Relaxed surfaces of HgIn4Se3 (Pmn21)

Miller indices refer to the conventional cell with roughly a = 9.1 Å, b = 8.1 Å, c = 7.0 Å. A slab's termination, or an adsorbate's site, needn't be the most stable one. Unless it was free, the lattice is the bulk crystal's, which may come from another functional.

A (010) slab (4 Hg, 16 In and 12 Se atoms), relaxed in r2SCAN:
32
Lattice="7.0717 0 0 0 9.184 0 0 0 28.2838" pbc="T T F"
In 0.411 0 6.977
In 0.534 4.592 7.396
Se 3.374 0 7.47
Hg 3.419 4.592 7.983
In 4.081 2.111 8.754
In 4.081 7.073 8.754
Se 6.801 2.271 8.865
Se 6.801 6.913 8.865
Se 3.251 2.307 11.333
Se 3.251 6.877 11.333
In 0.463 2.184 11.453
In 0.463 7 11.453
Se 6.782 4.592 12.497
In 4.049 4.592 12.653
In 4.241 0 12.934
Hg 7.045 0 12.984
In 0.705 4.592 15.349
Hg 3.509 4.592 15.3
In 0.513 0 15.63
Se 3.246 0 15.786
In 3.999 2.408 16.831
In 3.999 6.776 16.831
Se 6.787 2.285 16.951
Se 6.787 6.899 16.951
Se 3.265 2.321 19.419
Se 3.265 6.863 19.419
In 0.545 2.481 19.53
In 0.545 6.703 19.53
Hg 6.954 0 20.301
Se 6.91 4.592 20.814
In 4.069 0 20.887
In 3.947 4.592 21.307

A (010) slab (4 Hg, 16 In and 12 Se atoms), relaxed in r2SCAN:
32
Lattice="7.0717 0 0 0 9.184 0 0 0 28.1229" pbc="T T F"
Se 3.271 2.362 7.079
Se 3.271 6.822 7.079
In 0.741 2.193 7.74
In 0.741 6.991 7.74
In 4.113 0 8.422
Se 6.807 4.592 8.368
In 4.026 4.592 8.455
Hg 6.771 0 8.949
Hg 3.556 4.592 11.092
In 0.738 4.592 11.429
In 0.483 0 11.534
Se 3.192 0 11.57
In 3.942 2.394 12.643
In 3.942 6.79 12.643
Se 6.724 2.243 12.86
Se 6.724 6.941 12.86
Se 3.188 2.349 15.263
Se 3.188 6.835 15.263
In 0.406 2.198 15.48
In 0.406 6.986 15.48
In 4.019 4.592 16.589
Se 6.728 4.592 16.553
In 4.274 0 16.694
Hg 0.02 0 17.031
Hg 3.235 4.592 19.173
In 0.49 0 19.668
In 0.578 4.592 19.701
Se 3.271 0 19.755
In 4.277 2.399 20.383
In 4.277 6.785 20.383
Se 6.807 2.23 21.044
Se 6.807 6.954 21.044

A (001) slab (4 Hg, 16 In and 12 Se atoms), relaxed in r2SCAN with the first 11 atoms held:
32
Lattice="8.1199 0 0 0 9.184 0 0 0 28.2616" pbc="T T F"
Se 2.831 2.255 13.225
Se 6.425 4.592 13.215
Se 2.831 6.929 13.225
Hg 6.972 0 13.526
In 1.501 0 14.02
In 5.432 2.188 13.988
In 5.432 6.996 13.988
In 1.256 4.592 14.242
Se 1.695 0 16.75
Se 5.288 2.337 16.761
Se 5.288 6.847 16.761
In 3.863 4.592 8.168
Se 1.604 0 9.66
Se 5.371 2.382 9.678
Se 5.371 6.802 9.678
Hg 1.347 4.592 10.105
In 2.774 2.234 10.436
In 2.774 6.95 10.436
In 6.741 4.592 10.487
In 6.967 0 10.678
Hg 1.112 4.592 17.026
In 2.675 2.439 17.506
In 2.675 6.745 17.506
In 6.615 4.592 17.588
In 6.887 0 17.667
Se 2.768 2.312 20.297
Se 6.359 4.592 20.286
Se 2.768 6.872 20.297
In 1.577 0 20.508
Hg 7.017 0 20.538
In 5.369 2.156 20.497
In 5.369 7.028 20.497

A (110) slab (4 Hg, 16 In and 12 Se atoms), relaxed in r2SCAN with the first 14 atoms held:
32
Lattice="7.0717 0 0 0 12.2588 0 0 0 25.5211" pbc="T T F"
In 4.001 6.86 10.354
Se 6.775 7.067 10.363
Hg 3.539 4.201 10.65
In 0.719 4.272 10.731
In 4.255 11.427 11.891
Hg 0.004 11.498 11.972
Se 3.239 8.632 12.259
In 0.465 8.839 12.268
In 4.001 3.581 13.253
Se 6.775 3.565 13.46
In 0.497 0.994 13.957
Se 3.228 1.123 14.102
Se 6.764 7.696 14.604
In 4.033 7.824 14.749
In 3.977 10.65 6.759
Se 6.941 10.575 7.394
Se 3.269 8.082 8.076
Se 6.894 2.425 8.57
In 0.889 8.661 8.651
In 4.338 2.23 9.072
Se 3.304 12.061 9.273
In 0.525 0.02 9.432
Se 3.245 5.33 15.186
In 0.368 5.092 15.712
Hg 3.632 10.134 16.236
Se 6.852 0.469 16.511
In 4.135 0.548 16.593
In 0.599 9.804 16.584
In 4.69 4.913 17.76
Se 3.385 2.433 18.158
In 0.584 2.82 18.177
Hg 1.704 5.902 18.61
